Relaxed surfaces of Sc2TeI2 (R-3m)

Miller indices refer to the conventional cell with roughly a = 4.1 Å, c = 31.8 Å. A slab's termination, or an adsorbate's site, needn't be the most stable one. Unless it was free, the lattice is the bulk crystal's, which may come from another functional.

A (0001) slab (4 I, 4 Sc and 2 Te atoms), relaxed in r2SCAN+D4:
10
Lattice="4.1516 0 0 -2.0758 3.5954 0 0 0 31.9356" pbc="T T F"
I 0 0 7.436
Sc 2.076 1.198 9.256
Te 0 2.397 10.817
Sc 0 0 12.377
I 2.076 1.198 14.193
I 0 2.397 17.743
Sc 0 0 19.558
Te 2.076 1.198 21.119
Sc 0 2.397 22.68
I 0 0 24.5
